Relaxed structures from a DFT study of these cases:
- a Si dangling bond (backed by three Si, a centre of the Pb family) with added F near the interface of SiO2 on Si0.75Ge0.25(110) strained to Si
- a Si dangling bond (backed by three Si, a centre of the Pb family) near the interface of SiO2 on Si0.75Ge0.25(110) strained to Si

They can include metastable forms and reference structures, such as a clean host or a free molecule. Learned potentials proposed many of the starting structures, and made any amorphous part.

A periodic cell (FGe24H5O73Si128), relaxed in r2SCAN:
231
Lattice="10.8886 0 0 0 11.5491 0 -0.1192 0.8476 31.2664" pbc="T T T"
Si 1.507 4.1 0.544
Si 1.46 0.348 0.636
Si 7.947 2.17 0.646
Si 7.975 6.091 0.634
Si 1.448 7.888 0.648
Si 2.863 6.035 0.678
Si 2.666 9.897 0.733
Si 2.897 2.207 0.774
Si 6.694 4.143 0.832
Si 6.712 8.04 0.832
Si 8.073 9.944 0.803
Si 6.647 0.233 0.858
Si 10.877 0.314 2.525
Si 9.496 2.22 2.469
Si 0.025 4.13 2.461
Si 9.497 6.03 2.469
Ge 0.016 7.959 2.582
Si 9.535 9.928 2.621
Si 4.024 6.056 2.713
Si 3.978 9.91 2.698
Si 5.339 0.255 2.773
Si 4.042 2.191 2.788
Ge 5.403 4.132 2.803
Ge 5.391 8.003 2.782
Si 1.236 0.282 4.55
Si 8.152 2.204 4.468
Si 1.285 4.169 4.495
Si 8.195 6.052 4.495
Si 6.777 0.296 4.611
Ge 2.612 2.209 4.648
Si 2.668 6.054 4.608
Si 1.297 7.949 4.618
Ge 2.636 9.91 4.644
Ge 8.178 9.91 4.601
Si 6.848 4.139 4.659
Si 6.816 7.954 4.665
Si 10.845 0.253 6.513
Ge 9.459 2.178 6.481
Ge 10.862 4.158 6.495
Si 4.077 6.051 6.51
Si 9.49 6.095 6.467
Si 5.454 0.265 6.558
Ge 4.072 2.215 6.595
Si 5.465 4.152 6.558
Si 5.43 7.979 6.569
Si 10.856 7.987 6.554
Si 4.078 9.906 6.566
Si 9.505 9.897 6.58
Ge 8.118 6.069 8.426
Ge 1.338 0.275 8.475
Si 6.785 0.273 8.49
Si 2.696 2.228 8.534
Si 8.12 2.197 8.47
Si 1.328 4.114 8.481
Si 6.769 4.109 8.495
Ge 2.711 6.057 8.477
Si 1.331 8.003 8.481
Si 6.744 8.013 8.524
Si 2.732 9.882 8.503
Si 8.141 9.905 8.499
Si 9.483 2.194 10.396
Si -0.017 4.092 10.412
Si 4.071 6.091 10.433
Ge 9.537 6.068 10.402
Si 0.012 8.025 10.436
Si 9.508 9.906 10.416
Si -0.04 11.826 10.442
Ge 5.401 11.821 10.446
Si 4.006 2.208 10.469
Ge 5.412 4.131 10.462
Si 5.424 7.993 10.479
Si 4.03 9.869 10.472
Si 8.128 2.197 12.326
Si 2.674 2.193 12.4
Si 1.313 4.107 12.354
Si 6.777 4.1 12.417
Ge 2.672 6.07 12.357
Ge 8.13 6.059 12.39
Si 1.303 8.025 12.412
Si 6.739 7.998 12.437
Si 2.703 9.906 12.421
Ge 8.157 9.904 12.39
Si 1.339 11.811 12.364
Si 6.771 11.84 12.404
Si 4.052 2.176 14.31
Ge 9.515 2.222 14.259
Si 5.421 4.077 14.337
Si 0.004 4.157 14.301
Ge 4.095 6.071 14.336
Si 9.524 6.068 14.315
Si 5.415 11.83 14.327
Si -0.032 7.985 14.361
Si 5.422 8.038 14.397
Si 4.027 9.925 14.393
Si 9.482 9.87 14.379
Ge 0.012 11.786 14.354
Si 1.452 4.103 16.159
Ge 8.074 6.058 16.207
Si 2.773 2.171 16.269
Ge 8.196 2.197 16.278
Si 6.734 4.095 16.275
Si 2.724 6.038 16.271
Si 8.076 9.913 16.266
Si 6.751 11.831 16.26
Si 1.348 11.852 16.344
Ge 1.302 7.976 16.37
Si 6.688 8.023 16.391
Si 2.708 9.926 16.384
Si 0.183 4.197 18.076
Si 9.513 5.943 18.064
Si 4.107 2.182 18.223
Si 9.661 2.328 18.189
Si 5.436 4.112 18.247
Si 4.028 5.995 18.212
Si 9.408 9.971 18.177
Si 5.45 11.801 18.219
Si 10.663 7.976 18.261
Si -0.038 11.813 18.272
Si 5.288 7.948 18.371
Si 4.001 9.976 18.388
H 3.183 2.169 19.397
O 8.622 2.755 19.399
O 8.596 5.508 19.371
O 1.04 4.341 19.494
O 6.437 11.742 19.539
O 6.38 4.111 19.608
O 3.091 6.002 19.565
O 8.522 10.103 19.567
O 0.852 11.584 19.64
O 6.107 7.677 19.798
O 3.125 10.275 19.766
Si 7.959 4.132 19.95
Si 1.906 5.342 20.436
Si 0.275 7.926 20.544
Si 7.424 10.866 20.47
Si 1.773 10.65 20.594
O 1.003 6.547 21.024
O 1.079 9.254 21.017
H 9.839 7.966 21.191
Si 6.109 8.195 21.326
O 6.642 9.724 21.309
O 8.266 4.133 21.51
O 8.092 11.897 21.519
O 2.511 4.509 21.668
O 4.624 8.22 21.988
O 1.976 11.469 21.961
O 6.988 7.221 22.299
O 3.119 2.105 22.603
O 4.966 3.994 22.579
Si 3.371 3.697 22.74
Si 7.711 0.842 23.012
O 6.62 2.025 23.009
Si 8.733 4.608 22.961
O 9.19 6.17 23.023
Si 2.101 0.984 23.17
O 9.98 3.728 23.46
Si 8.101 7.283 23.494
O 0.725 1.699 23.641
Si 6.093 3.423 23.61
Si 4.439 8.34 23.595
O 8.414 8.877 23.669
O 9.047 1.281 23.778
O 7.38 4.382 23.845
O 7.022 11.176 23.791
O 3.195 9.28 23.969
Si 10.226 2.297 24.183
O 4.115 6.862 24.198
O 5.813 8.935 24.233
O 2.94 4.075 24.265
Si 7.22 9.721 24.416
O 2.691 11.775 24.479
H 0.36 9.216 24.848
O 0.782 10.077 24.831
O 5.341 3.272 25.047
Si 2.383 10.26 24.973
O 7.825 6.856 25.054
Si 3.895 3.809 25.557
Si 3.623 6.705 25.739
O 10.138 2.539 25.79
O 2.022 6.979 25.86
O 7.567 9.929 25.982
O 10.303 7.158 26.107
O 9.079 4.888 26.336
O 4.011 5.242 26.312
Si 8.821 6.484 26.282
O 3.241 2.698 26.51
O 4.409 7.854 26.546
O 2.862 10 26.505
H 6.641 12.265 26.478
Si 0.812 7.044 26.928
Si 9.471 3.443 26.956
Si 6.749 10.905 27.004
O 5.294 10.282 27.229
Si 4.073 9.258 27.282
O 8.137 2.8 27.625
O 8.161 7.056 27.638
O 1.39 1.307 27.807
Si 2.66 2.291 27.948
O 0.885 5.765 27.886
O 0.99 8.316 27.893
O 10.484 3.589 28.215
O 7.475 10.919 28.448
O 9.869 12.05 28.549
O 2.182 3.636 28.725
O 9.665 9.446 28.713
O 3.775 1.513 28.825
Si 0.799 4.469 28.824
O 3.84 8.813 28.824
O 7.462 4.964 28.943
Si 7.473 3.364 28.995
Si 7.453 6.563 28.997
Si 0.54 12.135 28.971
O 5.93 2.91 29.071
O 5.929 7.113 29.074
Si 0.337 9.19 29.065
Si 8.929 10.84 29.094
O 1.093 10.62 29.154
Si 4.774 7.962 29.839
Si 4.824 2.091 29.906
O 8.311 2.894 30.316
O 8.329 7.019 30.297
O 0.655 1.353 30.398
O 0.55 4.875 30.372
O 0.456 8.506 30.526
O 3.8 6.961 30.667
F 3.521 10.814 30.724
O 8.864 10.93 30.703
O 5.592 0.957 30.759
O 5.535 8.977 30.838
O 3.998 3.045 30.923
H 5.604 5.027 30.979

A periodic cell (FGe24H5O73Si128), relaxed in r2SCAN:
231
Lattice="10.8886 0 0 0 11.5491 0 -0.1192 0.8476 31.2664" pbc="T T T"
O 7.135 10.815 0.106
Si 1.493 0.375 0.629
Si 6.26 0.54 0.614
Si 7.886 2.224 0.638
Si 1.43 4.149 0.565
Si 7.988 6.059 0.642
Si 1.496 7.916 0.588
Si 8.194 9.702 0.628
Si 2.859 6.037 0.674
Si 2.718 9.931 0.73
Si 2.843 2.307 0.799
Si 6.677 4.182 0.845
Si 6.704 7.945 0.864
Si -0.01 0.349 2.5
Si 9.452 2.229 2.453
Si 10.862 4.153 2.473
Si 9.494 6.07 2.472
Ge 0.018 8.007 2.518
Si 9.519 9.978 2.552
Si 5.276 0.294 2.705
Si 4.011 6.07 2.712
Si 3.964 9.918 2.72
Si 3.993 2.232 2.807
Ge 5.387 4.152 2.812
Ge 5.381 8.013 2.801
Si 1.214 0.301 4.543
Si 6.747 0.315 4.54
Si 8.132 2.216 4.459
Si 1.253 4.187 4.496
Si 8.185 6.078 4.493
Ge 8.165 9.936 4.547
Si 2.639 6.073 4.594
Si 1.271 7.972 4.584
Ge 2.581 2.234 4.669
Si 6.843 4.159 4.656
Si 6.81 7.975 4.672
Ge 2.614 9.926 4.652
Si 5.443 0.278 6.516
Si 10.828 0.268 6.506
Ge 9.441 2.19 6.473
Ge 10.84 4.174 6.499
Si 4.058 6.068 6.496
Si 9.475 6.113 6.467
Si 10.837 8.007 6.53
Si 9.482 9.917 6.545
Ge 4.063 2.23 6.593
Si 5.451 4.172 6.55
Si 5.415 7.997 6.568
Si 4.062 9.924 6.565
Ge 8.104 6.083 8.425
Ge 1.325 0.286 8.467
Si 6.77 0.284 8.46
Si 2.687 2.238 8.532
Si 8.105 2.208 8.462
Si 1.317 4.124 8.478
Si 6.755 4.123 8.489
Ge 2.697 6.071 8.468
Si 1.316 8.018 8.461
Si 6.729 8.026 8.522
Si 2.72 9.895 8.502
Si 8.128 9.917 8.476
Si 10.839 0.286 10.436
Si 9.472 2.202 10.389
Si -0.026 4.1 10.411
Si 4.059 6.1 10.427
Ge 9.529 6.077 10.398
Si 0.003 8.035 10.423
Si 9.496 9.915 10.399
Ge 5.393 11.829 10.429
Si 3.997 2.215 10.466
Ge 5.401 4.14 10.458
Si 5.414 8.001 10.478
Si 4.02 9.878 10.469
Si 8.121 2.203 12.321
Si 2.669 2.197 12.398
Si 1.307 4.111 12.356
Si 6.77 4.105 12.413
Ge 2.665 6.075 12.355
Ge 8.126 6.063 12.388
Si 1.296 8.031 12.402
Si 6.733 8.001 12.435
Si 2.697 9.911 12.42
Ge 8.151 9.909 12.378
Si 1.331 11.816 12.358
Si 6.764 11.844 12.391
Si 4.049 2.177 14.308
Ge 9.511 2.224 14.254
Si 5.418 4.079 14.337
Si 0.003 4.157 14.308
Ge 4.09 6.071 14.338
Si 9.523 6.069 14.313
Si 5.413 11.832 14.321
Si -0.035 7.987 14.354
Si 5.419 8.037 14.399
Si 4.025 9.925 14.392
Si 9.477 9.871 14.369
Ge 0.007 11.787 14.35
Si 1.45 4.1 16.173
Ge 8.081 6.053 16.211
Si 2.774 2.169 16.27
Ge 8.2 2.196 16.276
Si 6.736 4.093 16.275
Si 2.723 6.036 16.278
Si 8.075 9.909 16.26
Si 6.753 11.829 16.256
Si 1.346 11.85 16.34
Ge 1.302 7.974 16.365
Si 6.688 8.017 16.394
Si 2.707 9.925 16.382
Si 0.198 4.189 18.106
Si 9.521 5.933 18.072
Si 4.111 2.176 18.223
Si 9.665 2.324 18.192
Si 5.44 4.106 18.247
Si 4.029 5.985 18.222
Si 9.41 9.962 18.169
Si 5.455 11.794 18.22
Si 10.666 7.97 18.258
Si -0.039 11.808 18.269
Si 5.287 7.94 18.375
Si 4.003 9.972 18.386
H 3.187 2.163 19.396
O 8.615 2.747 19.393
O 8.593 5.502 19.373
O 1.056 4.325 19.528
O 6.442 11.731 19.54
O 6.378 4.106 19.613
O 3.111 5.972 19.59
O 8.52 10.085 19.556
O 0.853 11.579 19.635
O 6.105 7.67 19.803
O 3.127 10.271 19.764
Si 7.958 4.124 19.951
Si 1.921 5.333 20.47
Si 0.279 7.921 20.541
Si 7.431 10.852 20.466
Si 1.774 10.645 20.59
O 1.011 6.547 21.026
O 1.079 9.251 21.013
H 9.841 7.958 21.186
Si 6.118 8.185 21.332
O 6.651 9.714 21.312
O 8.278 4.119 21.509
O 8.112 11.875 21.514
O 2.519 4.539 21.735
O 4.638 8.219 22.005
O 1.973 11.46 21.96
O 6.998 7.206 22.299
O 3.118 2.105 22.565
O 4.979 3.985 22.614
Si 3.384 3.686 22.777
Si 7.735 0.827 23.006
O 6.648 2.013 22.986
Si 8.754 4.594 22.958
O 9.208 6.157 23.01
Si 2.119 0.981 23.159
O 10.005 3.717 23.454
Si 8.125 7.272 23.483
Si 6.124 3.4 23.617
Si 4.467 8.327 23.615
O 8.435 8.868 23.64
O 0.75 1.688 23.663
O 9.074 1.27 23.765
O 7.048 11.171 23.804
O 7.407 4.364 23.851
O 3.216 9.253 24.004
Si 10.244 2.288 24.186
O 4.17 6.838 24.203
O 2.981 3.984 24.331
O 5.839 8.929 24.252
Si 7.254 9.709 24.411
O 2.753 11.782 24.453
H 0.393 9.266 24.92
O 0.834 10.117 24.884
O 7.864 6.856 25.05
Si 2.439 10.283 24.989
O 5.401 3.209 25.062
Si 3.97 3.749 25.608
Si 3.652 6.644 25.73
O 10.134 2.533 25.792
O 2.033 6.81 25.793
O 7.644 9.888 25.968
O 10.329 7.178 26.124
O 4.105 5.205 26.314
Si 8.848 6.493 26.29
O 9.11 4.895 26.351
O 2.952 10.068 26.514
O 3.38 2.665 26.634
O 4.352 7.822 26.572
H 6.767 12.197 26.636
Si 0.864 6.997 26.888
Si 9.477 3.44 26.962
Si 6.849 10.8 27.061
Si 4.102 9.244 27.3
O 5.387 10.188 27.252
O 8.141 2.8 27.636
O 8.16 7.058 27.636
O 1.454 1.32 27.842
O 1.23 8.283 27.791
O 0.835 5.771 27.911
Si 2.718 2.306 28.053
O 10.489 3.562 28.223
O 9.886 9.335 28.495
O 7.595 10.685 28.495
O 9.926 11.946 28.578
O 2.178 3.674 28.743
Si 0.778 4.47 28.842
O 7.438 4.963 28.927
O 3.855 8.84 28.852
O 3.769 1.57 29.049
Si 7.484 3.365 29.009
Si 7.446 6.561 28.991
Si 0.538 9.143 28.956
Si 9.088 10.63 29.047
Si 0.603 12.099 28.973
O 5.952 2.869 29.123
O 5.923 7.115 29.062
O 1.227 10.604 29.114
Si 4.762 7.935 29.847
Si 4.827 2.228 30.11
O 8.338 2.94 30.336
O 8.318 7.016 30.297
O 0.67 1.318 30.4
O 0.499 4.884 30.384
O 0.61 8.458 30.418
O 3.765 6.92 30.635
O 9.148 10.481 30.664
F 3.703 10.931 30.826
O 3.933 3.319 30.939
O 5.504 8.91 30.893
H 5.61 5.105 30.976

A periodic cell (FGe24H5O73Si128), relaxed in HSE06:
231
Lattice="10.8886 0 0 0 11.5491 0 -0.1192 0.8476 31.2664" pbc="T T T"
Si 1.51 4.096 0.553
Si 7.975 6.091 0.645
Si 1.466 0.345 0.661
Si 7.951 2.175 0.668
Si 2.865 6.035 0.683
Si 1.449 7.886 0.663
Si 2.9 2.206 0.792
Si 6.712 8.038 0.844
Si 2.667 9.893 0.764
Si 8.064 9.946 0.81
Si 6.646 0.241 0.873
Si 6.697 4.145 0.85
Si 10.875 0.313 2.539
Si 9.499 2.221 2.485
Si 0.026 4.13 2.468
Si 9.496 6.026 2.478
Ge 0.012 7.956 2.593
Si 9.534 9.929 2.623
Si 4.022 6.053 2.721
Si 3.982 9.91 2.721
Si 5.34 0.255 2.788
Si 4.048 2.19 2.801
Ge 5.407 4.133 2.82
Ge 5.389 8 2.794
Si 8.153 2.202 4.477
Si 1.286 4.17 4.498
Si 8.199 6.049 4.501
Si 1.233 0.279 4.559
Si 6.779 0.295 4.619
Si 2.669 6.053 4.613
Si 1.298 7.945 4.627
Ge 8.179 9.908 4.605
Ge 2.611 2.207 4.655
Si 6.854 4.138 4.672
Si 6.82 7.949 4.674
Ge 2.635 9.908 4.66
Si 10.845 0.249 6.519
Ge 9.461 2.174 6.486
Ge -0.025 4.157 6.499
Si 4.081 6.048 6.51
Si 9.493 6.095 6.469
Si 5.458 0.262 6.563
Ge 4.076 2.213 6.598
Si 5.468 4.151 6.563
Si 5.433 7.976 6.573
Si 10.857 7.985 6.558
Si 4.084 9.903 6.574
Si 9.508 9.894 6.583
Ge 8.12 6.067 8.425
Ge 1.343 0.271 8.476
Si 6.79 0.269 8.491
Si 2.699 2.226 8.535
Si 8.121 2.194 8.472
Si 1.332 4.111 8.482
Si 6.772 4.106 8.496
Ge 2.713 6.056 8.475
Si 1.335 8.002 8.48
Si 6.745 8.012 8.526
Si 2.737 9.877 8.506
Si 8.143 9.902 8.498
Si 9.486 2.19 10.393
Si -0.014 4.087 10.408
Si 4.075 6.091 10.429
Ge 9.544 6.066 10.397
Si 0.016 8.026 10.431
Si 9.511 9.904 10.411
Si -0.038 11.823 10.438
Ge 5.402 11.818 10.444
Si 4.007 2.205 10.466
Ge 5.413 4.128 10.46
Si 5.428 7.991 10.478
Si 4.033 9.864 10.471
Si 8.131 2.195 12.317
Si 1.318 4.103 12.347
Si 2.675 2.189 12.392
Si 6.782 4.096 12.41
Ge 2.673 6.07 12.35
Ge 8.134 6.056 12.382
Si 1.305 8.027 12.404
Si 6.742 7.996 12.433
Si 2.706 9.903 12.416
Ge 8.161 9.902 12.384
Si 1.343 11.806 12.354
Si 6.775 11.838 12.399
Ge 9.523 2.219 14.245
Si 4.055 2.172 14.295
Si 5.422 4.072 14.322
Si 0.01 4.156 14.291
Ge 4.1 6.07 14.327
Si 9.533 6.067 14.303
Si -0.027 7.984 14.35
Ge 0.017 11.781 14.343
Si 5.417 11.828 14.317
Si 5.426 8.039 14.39
Si 4.031 9.923 14.384
Si 9.485 9.865 14.372
Si 1.462 4.1 16.143
Ge 8.074 6.059 16.187
Si 6.755 11.828 16.245
Si 2.781 2.169 16.251
Ge 8.201 2.194 16.263
Si 6.741 4.091 16.25
Si 2.729 6.037 16.261
Si 8.077 9.911 16.255
Si 1.358 11.851 16.327
Ge 1.304 7.974 16.359
Si 6.689 8.024 16.385
Si 2.711 9.925 16.369
Si 9.517 5.939 18.042
Si 0.192 4.198 18.057
Si 4.12 2.18 18.197
Si 9.673 2.329 18.168
Si 5.45 4.105 18.217
Si 4.04 5.984 18.196
Si 10.656 7.976 18.243
Si 9.411 9.977 18.162
Si -0.029 11.816 18.249
Si 5.453 11.796 18.202
Si 5.284 7.947 18.363
Si 3.999 9.978 18.372
O 8.605 5.498 19.346
H 3.197 2.175 19.37
O 8.645 2.752 19.384
O 1.044 4.344 19.474
O 6.433 11.73 19.523
O 6.397 4.097 19.571
O 3.114 5.968 19.552
O 8.534 10.125 19.553
O 0.856 11.592 19.616
O 3.125 10.288 19.746
O 6.094 7.682 19.792
Si 7.971 4.124 19.925
Si 1.915 5.336 20.418
Si 0.285 7.926 20.52
Si 7.427 10.869 20.456
Si 1.772 10.657 20.572
O 1.026 6.555 20.989
O 1.082 9.259 20.979
H 9.859 7.956 21.186
Si 6.115 8.197 21.32
O 6.657 9.719 21.289
O 8.266 4.132 21.485
O 8.078 11.902 21.51
O 2.497 4.507 21.661
O 1.953 11.466 21.947
O 4.637 8.228 21.992
O 6.993 7.225 22.292
O 3.079 2.102 22.584
O 4.944 3.966 22.565
Si 3.349 3.686 22.729
Si 8.714 4.6 22.941
Si 7.697 0.831 23.006
O 6.608 2.012 23.012
O 9.178 6.157 23.012
Si 2.071 0.977 23.157
O 9.948 3.71 23.452
Si 8.102 7.276 23.491
O 0.696 1.686 23.636
Si 6.075 3.412 23.595
Si 4.45 8.343 23.597
O 8.421 8.866 23.666
O 9.027 1.266 23.782
O 7.353 4.382 23.811
O 7.012 11.158 23.772
O 3.222 9.299 23.968
Si 10.201 2.286 24.181
O 4.097 6.873 24.195
O 5.83 8.912 24.238
O 2.931 4.063 24.255
Si 7.229 9.712 24.409
O 2.674 11.78 24.464
H 0.395 9.19 24.835
O 0.802 10.055 24.837
O 5.33 3.27 25.035
Si 2.397 10.265 24.971
O 7.839 6.85 25.052
Si 3.887 3.806 25.545
Si 3.612 6.705 25.735
O 10.116 2.538 25.786
O 2.014 6.974 25.87
O 7.585 9.938 25.965
O 10.302 7.144 26.13
O 9.066 4.883 26.343
O 4.005 5.241 26.291
Si 8.818 6.477 26.29
O 3.237 2.702 26.508
O 4.399 7.847 26.545
O 2.89 10.013 26.498
H 6.638 12.263 26.466
Si 0.812 7.046 26.945
Si 9.47 3.444 26.961
Si 6.765 10.905 26.991
O 5.321 10.263 27.221
Si 4.09 9.256 27.278
O 8.151 7.049 27.642
O 8.149 2.803 27.654
O 1.408 1.308 27.835
O 0.896 5.783 27.918
O 0.99 8.325 27.898
Si 2.671 2.3 27.952
O 10.501 3.602 28.2
O 7.499 10.927 28.427
O 9.888 12.05 28.573
O 2.191 3.646 28.719
O 9.677 9.452 28.733
O 3.799 1.538 28.821
Si 0.809 4.473 28.83
O 3.864 8.816 28.819
Si 7.487 3.371 29.021
O 7.478 4.967 28.966
Si 7.455 6.562 29.009
Si 0.557 12.132 28.994
O 5.946 2.927 29.102
O 5.929 7.1 29.086
Si 0.347 9.194 29.077
Si 8.937 10.844 29.101
O 1.106 10.619 29.167
Si 4.78 7.96 29.843
Si 4.831 2.107 29.921
O 8.32 2.906 30.344
O 8.323 7.024 30.31
O 0.669 1.339 30.423
O 0.562 4.858 30.382
O 0.47 8.513 30.536
O 3.795 6.973 30.673
O 8.838 10.931 30.704
O 5.592 0.975 30.776
O 5.547 8.964 30.844
F 3.526 10.81 30.762
O 3.99 3.047 30.933
H 5.603 5.023 31.001
